Relaxed structures: P21/c Ca3WO6(010) on R3c BiAlO3(11-20)

1 cell of Ca3WO6(010) on 1 of BiAlO3(11-20), with [100] along [1-10-1]; the film is strained by −2.4% and −4.7% in the plane and +2.6% along its normal. The learned potential PET-MAD placed the film on the substrate, for up to three pairs of terminations. DFT then relaxed up to 6 Å on each side of the interface, with the rest of the substrate held and the rest of the film rigid, and the same atoms of each slab alone.

The interface (14 Al, 14 Bi, 21 Ca, 84 O and 7 W atoms), relaxed in r2SCAN+rVV10:
140
Lattice="5.3878 0 0 0.0728 7.5934 0 0 0 53.76" pbc="T T F"
O 2.088 2.393 7.423
O 1.519 5.845 7.603
Bi 0.89 3.89 8.212
O 3.318 0.109 8.278
Bi 0.171 0.002 8.661
Al 3.016 1.836 8.808
Al 2.897 6.042 8.858
O 2.832 4.226 9.124
O 4.528 1.928 9.802
O 4.516 6.167 9.926
O 1.698 6.447 10.132
O 1.822 1.906 10.176
O 0.555 4.067 11.12
Al 0.255 2.152 11.293
Bi 2.764 3.925 11.425
Al 0.34 5.932 11.376
Bi 2.682 0.223 11.561
O 0.401 0.295 11.727
O 1.914 5.855 12.616
O 4.4 2.397 12.668
O 1.726 2.326 12.768
O 4.619 5.865 12.895
O 3.153 0.262 13.869
Bi 0.063 0.044 14.083
Al 3.023 2.116 14.083
Bi 0.099 3.841 14.083
Al 3.06 5.913 14.083
O 3.189 4.058 14.297
O 4.582 2.068 15.272
O 1.712 6.168 15.356
O 4.406 6.168 15.486
O 1.888 2.068 15.57
O 0.495 4.058 16.545
Bi 2.757 0.044 16.759
Al 0.329 2.116 16.759
Bi 2.793 3.841 16.759
Al 0.366 5.913 16.759
O 0.459 0.262 16.973
O 1.925 5.865 17.948
O 4.37 2.372 18.032
O 1.676 2.372 18.161
O 4.619 5.865 18.246
O 3.153 0.262 19.221
Bi 0.063 0.044 19.434
Al 3.023 2.116 19.434
Bi 0.099 3.841 19.434
Al 3.06 5.913 19.434
O 3.189 4.058 19.648
O 4.558 2.077 20.658
O 1.691 6.134 20.669
O 4.405 6.175 20.841
O 1.845 2.124 20.887
O 0.417 4.075 22.014
Al 0.328 2.06 22.123
Bi 2.816 3.827 22.073
Al 0.385 5.963 22.073
Bi 2.772 0.057 22.192
O 0.544 0.244 22.307
O 1.992 5.808 23.211
O 1.724 2.42 23.439
O 4.417 2.188 23.489
O 4.644 5.996 23.64
Bi 0.196 3.948 24.506
O 2.696 0.284 24.612
Al 2.985 2.125 24.796
Al 3.042 5.934 24.812
O 3.334 4.026 24.911
Bi 0.353 7.501 24.97
O 1.478 5.738 25.777
O 1.457 2.542 26.089
O 4.083 6.281 26.312
O 4.16 1.885 26.417
Ca 2.958 4.054 27.178
O 0.886 0.352 27.311
W 0.335 2.122 27.642
Ca 0.38 5.902 27.725
Ca 3.101 0.236 27.808
O 5.067 3.855 27.948
O 1.848 2.513 28.671
O 2.18 5.285 28.996
O 4.768 1.512 29.174
O 4.656 6.266 29.631
O 2.319 0.042 30.144
Ca 0.431 4.067 30.225
Ca 3.011 2.085 30.573
W 3.053 5.908 30.577
O 3.689 4.141 30.943
Ca 0.222 0.173 30.995
O 1.487 5.545 31.626
O 1.206 2.666 31.926
O 3.933 6.468 32.21
O 4.136 1.738 32.539
O 0.97 0.374 33.211
Ca 2.934 3.987 33.153
W 0.317 2.123 33.559
Ca 0.353 5.92 33.56
O 5.056 3.873 33.906
Ca 3.089 0.257 33.969
O 1.888 2.506 34.581
O 2.16 5.366 34.911
O 4.819 1.574 35.192
O 4.616 6.305 35.519
Ca 0.431 4.051 36.132
O 2.326 0.075 36.193
Ca 3.01 2.123 36.541
W 3.047 5.918 36.541
Ca 0.204 0.188 36.948
O 3.699 4.17 36.891
O 1.475 5.537 37.559
O 1.204 2.676 37.892
O 3.933 6.468 38.172
O 4.136 1.738 38.501
Ca 2.934 3.987 39.114
O 0.97 0.374 39.172
W 0.317 2.123 39.52
Ca 0.353 5.92 39.522
Ca 3.089 0.257 39.931
O 5.056 3.873 39.867
O 1.888 2.506 40.542
O 2.16 5.366 40.872
O 4.819 1.574 41.153
O 4.585 6.31 41.424
Ca 0.434 4.093 42.081
O 2.321 0.099 42.171
Ca 3.051 2.154 42.465
W 3.043 5.942 42.53
Ca 0.17 0.153 42.816
O 3.695 4.194 42.889
O 1.469 5.609 43.578
O 1.207 2.531 43.757
O 4.05 6.505 44.037
O 4.256 1.736 44.342
Ca 3.034 4.101 45.169
W 0.394 2.184 45.408
Ca 3.173 0.221 45.835
Ca 0.458 5.891 45.81
O 5.117 3.716 46.074
O 0.089 0.527 46.202
O 2.064 2.221 46.176
O 2.513 5.844 46.351

The strained slab of P21/c Ca3WO6(010) alone (21 Ca, 42 O and 7 W atoms), relaxed in r2SCAN+rVV10:
70
Lattice="5.3878 0 0 0.0728 7.5934 0 0 0 33.6" pbc="T T F"
O 3.579 5.974 7.007
O 3.967 1.977 7.171
O 0.525 3.717 7.176
O 0.911 0.518 7.271
Ca 2.861 3.999 7.505
Ca 0.25 5.95 7.503
W 0.24 2.05 7.947
Ca 2.983 0.131 8.181
O 1.788 2.481 8.993
O 2.039 5.322 9.302
O 4.821 1.75 9.605
O 4.621 6.237 9.76
O 2.325 0.048 10.462
Ca 0.455 4.086 10.51
W 3.043 5.889 10.809
Ca 2.963 2.088 10.884
O 3.697 4.143 11.165
Ca 0.198 0.132 11.259
O 1.497 5.532 11.907
O 1.208 2.698 12.21
O 3.933 6.463 12.468
O 4.135 1.732 12.797
Ca 2.934 3.982 13.411
O 0.969 0.369 13.469
W 0.317 2.118 13.817
Ca 0.353 5.914 13.819
Ca 3.089 0.252 14.228
O 5.055 3.868 14.164
O 1.887 2.501 14.839
O 2.16 5.361 15.169
O 4.819 1.569 15.45
O 4.615 6.3 15.777
Ca 0.43 4.046 16.39
O 2.325 0.07 16.451
Ca 3.009 2.118 16.799
W 3.046 5.913 16.799
O 3.698 4.165 17.149
Ca 0.204 0.182 17.206
O 1.474 5.532 17.817
O 1.204 2.671 18.15
O 3.933 6.463 18.43
O 4.135 1.732 18.759
O 0.969 0.369 19.431
Ca 2.934 3.982 19.373
W 0.317 2.118 19.779
Ca 0.353 5.914 19.78
O 5.055 3.868 20.126
Ca 3.089 0.252 20.189
O 1.887 2.501 20.8
O 2.16 5.361 21.131
O 4.819 1.569 21.411
O 4.585 6.305 21.683
Ca 0.433 4.088 22.339
O 2.32 0.094 22.429
Ca 3.051 2.149 22.723
W 3.042 5.937 22.789
Ca 0.169 0.148 23.074
O 3.694 4.189 23.147
O 1.468 5.604 23.836
O 1.206 2.526 24.016
O 4.05 6.5 24.296
O 4.255 1.731 24.6
Ca 3.034 4.096 25.427
W 0.393 2.179 25.666
Ca 3.172 0.216 26.093
Ca 0.458 5.886 26.069
O 5.117 3.711 26.332
O 2.063 2.216 26.434
O 0.088 0.521 26.461
O 2.512 5.838 26.609

The interface (14 Al, 14 Bi, 21 Ca, 84 O and 7 W atoms), relaxed in r2SCAN+rVV10:
140
Lattice="5.3878 0 0 0.0728 7.5934 0 0 0 53.76" pbc="T T F"
O 4.176 2.322 7.424
O 4.414 5.783 7.588
Bi 5.238 3.905 8.321
Bi 5.234 0.099 8.499
O 3.051 0.223 8.487
Al 3.12 2.039 8.887
Al 3.126 5.962 8.926
O 3.176 4.07 9.032
O 1.669 6.189 9.944
O 4.565 1.868 9.966
O 1.837 2.037 10.141
O 4.433 6.305 10.151
O 0.485 4.061 11.153
Al 0.309 2.127 11.362
Al 0.368 5.93 11.367
Bi 2.72 0.138 11.455
Bi 2.724 3.9 11.451
O 0.496 0.266 11.699
O 1.932 5.84 12.574
O 4.388 2.368 12.685
O 1.702 2.361 12.771
O 4.619 5.865 12.881
O 3.153 0.262 13.856
Bi 0.063 0.044 14.069
Al 3.023 2.116 14.069
Bi 0.099 3.841 14.069
Al 3.06 5.913 14.069
O 3.189 4.058 14.283
O 4.582 2.068 15.258
O 1.712 6.168 15.343
O 4.406 6.168 15.472
O 1.888 2.068 15.556
O 0.495 4.058 16.531
Bi 2.757 0.044 16.745
Al 0.329 2.116 16.745
Bi 2.793 3.841 16.745
Al 0.366 5.913 16.745
O 0.459 0.262 16.959
O 1.925 5.865 17.934
O 4.37 2.372 18.018
O 1.676 2.372 18.148
O 4.619 5.865 18.232
O 3.153 0.262 19.207
Bi 0.063 0.044 19.421
Al 3.023 2.116 19.421
Bi 0.099 3.841 19.421
Al 3.06 5.913 19.421
O 3.189 4.058 19.635
O 4.589 2.07 20.621
O 1.723 6.163 20.697
O 4.422 6.167 20.81
O 1.899 2.063 20.918
O 0.506 4.058 21.866
Bi 2.74 0.078 22.123
Al 0.335 2.122 22.117
Bi 2.793 3.853 22.079
Al 0.379 5.914 22.059
O 0.48 0.26 22.311
O 1.921 5.809 23.295
O 4.41 2.393 23.416
O 1.703 2.429 23.495
O 4.63 5.819 23.565
O 3.02 0.294 24.497
Bi 0.092 3.976 24.72
Al 3.021 2.148 24.77
Al 3.01 5.912 24.807
Bi 0.172 7.546 24.807
O 3.279 4.018 25.07
O 4.516 1.728 26.042
O 1.727 6.012 26.092
O 4.306 6.295 26.079
O 1.807 2.22 26.369
O 5.23 3.922 27.145
Ca 2.941 0.261 27.168
Ca 2.934 4.052 27.422
W 0.266 2.166 27.676
Ca 0.25 5.936 27.784
O 0.84 0.432 28.026
O 4.069 1.9 28.583
O 3.861 6.721 29.023
O 1.195 2.833 29.15
O 1.367 5.678 29.68
O 3.69 4.324 30.06
Ca 0.171 0.23 30.291
Ca 2.974 2.279 30.543
W 3 6.015 30.557
O 2.31 0.21 30.947
Ca 0.361 4.165 31.022
O 4.553 6.357 31.647
O 4.773 1.686 31.913
O 2.124 5.457 32.208
O 1.849 2.595 32.538
Ca 3.05 0.345 33.151
O 5.015 3.958 33.209
W 0.279 2.209 33.557
Ca 0.316 6.006 33.559
O 0.929 0.46 33.904
Ca 2.895 4.075 33.968
O 4.097 1.826 34.579
O 3.897 6.559 34.909
O 1.165 2.759 35.19
O 1.441 5.621 35.517
Ca 0.166 0.281 36.13
O 3.659 4.257 36.191
Ca 2.975 2.209 36.539
W 3.01 6.007 36.539
O 2.285 0.162 36.889
Ca 0.392 4.145 36.946
O 4.582 6.389 37.557
O 4.78 1.656 37.89
O 2.124 5.457 38.17
O 1.849 2.595 38.499
Ca 3.05 0.345 39.112
O 5.015 3.958 39.171
W 0.279 2.209 39.519
Ca 0.316 6.006 39.52
O 0.929 0.46 39.866
Ca 2.895 4.075 39.929
O 4.097 1.826 40.541
O 3.897 6.559 40.87
O 1.165 2.759 41.151
O 1.472 5.616 41.422
Ca 0.163 0.239 42.079
O 3.663 4.233 42.169
Ca 2.933 2.178 42.463
W 3.014 5.984 42.529
Ca 0.427 4.179 42.814
O 2.29 0.138 42.887
O 4.588 6.316 43.576
O 4.777 1.801 43.756
O 2.007 5.42 44.036
O 1.728 2.596 44.34
Ca 2.95 0.231 45.167
W 0.203 2.148 45.406
Ca 2.811 4.111 45.833
Ca 0.211 6.035 45.809
O 0.867 0.617 46.072
O 3.92 2.111 46.174
O 0.508 3.806 46.201
O 3.544 6.082 46.349

The interface (14 Al, 14 Bi, 21 Ca, 84 O and 7 W atoms), relaxed in r2SCAN+rVV10:
140
Lattice="5.3878 0 0 0.0728 7.5934 0 0 0 51.84" pbc="T T F"
O 4.513 5.861 6.541
O 1.227 2.212 6.696
Bi 5.332 0.047 7.443
O 3.182 0.384 7.413
Al 2.711 2.104 7.735
Bi 0.197 3.829 7.661
O 3.005 3.985 7.756
Al 3.206 5.832 7.782
O 4.566 2.132 8.776
O 1.723 6.189 8.821
O 4.385 6.183 9.139
O 1.884 2.035 9.322
O 0.515 4.073 10.088
Bi 2.764 0.033 10.335
Al 0.294 2.102 10.326
Al 0.363 5.932 10.337
Bi 2.787 3.825 10.406
O 0.445 0.254 10.585
O 1.926 5.852 11.516
O 4.35 2.374 11.605
O 1.647 2.416 11.803
O 4.619 5.865 11.841
O 3.153 0.262 12.816
Bi 0.063 0.044 13.03
Al 3.023 2.116 13.03
Bi 0.099 3.841 13.03
Al 3.06 5.913 13.03
O 3.189 4.058 13.244
O 4.582 2.068 14.219
O 1.712 6.168 14.303
O 4.406 6.168 14.433
O 1.888 2.068 14.517
O 0.495 4.058 15.492
Bi 2.757 0.044 15.706
Al 0.329 2.116 15.706
Bi 2.793 3.841 15.706
Al 0.366 5.913 15.706
O 0.459 0.262 15.92
O 1.925 5.865 16.894
O 4.37 2.372 16.979
O 1.676 2.372 17.108
O 4.619 5.865 17.193
O 3.153 0.262 18.167
Bi 0.063 0.044 18.381
Al 3.023 2.116 18.381
Bi 0.099 3.841 18.381
Al 3.06 5.913 18.381
O 3.189 4.058 18.595
O 4.567 2.093 19.585
O 1.706 6.193 19.651
O 1.879 2.067 19.84
O 4.397 6.165 19.794
O 0.521 4.053 20.853
Bi 2.762 0.021 21.03
Al 0.317 2.137 21.056
Bi 2.814 3.78 21.099
Al 0.347 5.874 21.078
O 0.41 0.267 21.239
O 1.898 5.986 22.252
O 1.718 2.28 22.371
O 4.401 2.309 22.407
O 4.606 5.88 22.58
Bi 0.128 0.07 23.523
O 3.244 0.214 23.684
Al 3.05 2.15 23.765
Al 3.052 5.884 23.75
O 2.791 4.09 23.889
Bi 0.453 3.615 23.973
O 1.629 1.939 24.921
O 1.503 6.333 24.994
O 4.233 2.303 25.179
O 4.225 5.817 25.367
Ca 2.957 0.258 26.085
O 0.813 4.141 26.206
Ca 3.098 4.016 26.407
W 0.38 5.934 26.641
Ca 0.401 2.093 26.778
O 5.055 0.053 26.98
O 1.963 6.24 27.539
O 2.184 1.371 27.98
O 4.872 5.287 28.151
O 4.674 2.407 28.655
O 2.358 3.771 29.027
Ca 0.397 0.25 29.262
W 3.037 2.076 29.527
Ca 3.064 5.819 29.499
O 3.651 0.29 29.92
Ca 0.291 3.927 29.985
O 1.478 1.732 30.607
O 1.265 6.405 30.884
O 3.908 2.633 31.176
O 4.184 5.496 31.505
Ca 2.909 0.152 32.118
O 1.018 4.132 32.176
Ca 0.329 2.084 32.526
W 0.365 5.881 32.524
O 5.031 0.037 32.871
Ca 3.137 4.016 32.935
O 1.936 6.264 33.546
O 2.135 1.531 33.876
O 4.867 5.332 34.157
O 4.591 2.469 34.484
Ca 0.406 0.216 35.097
O 2.374 3.834 35.158
W 3.022 2.083 35.507
Ca 3.058 5.881 35.506
O 3.674 0.335 35.856
Ca 0.252 3.946 35.913
O 1.45 1.702 36.524
O 1.252 6.434 36.857
O 3.908 2.633 37.137
O 4.184 5.496 37.466
Ca 2.909 0.152 38.08
O 1.018 4.132 38.138
Ca 0.329 2.084 38.487
W 0.365 5.881 38.486
O 5.031 0.037 38.833
Ca 3.137 4.016 38.896
O 1.936 6.264 39.508
O 2.135 1.531 39.838
O 4.867 5.332 40.118
O 4.56 2.475 40.39
Ca 0.409 0.258 41.046
O 2.369 3.857 41.136
Ca 3.099 5.912 41.43
W 3.018 2.107 41.496
Ca 0.218 3.912 41.782
O 3.67 0.359 41.854
O 1.444 1.774 42.543
O 1.255 6.289 42.723
O 4.025 2.67 43.003
O 4.304 5.494 43.307
Ca 3.009 0.266 44.134
W 0.442 5.942 44.374
Ca 0.433 2.055 44.776
Ca 3.221 3.979 44.8
O 5.165 7.474 45.039
O 2.112 5.979 45.141
O 0.137 4.285 45.168
O 2.488 2.008 45.316
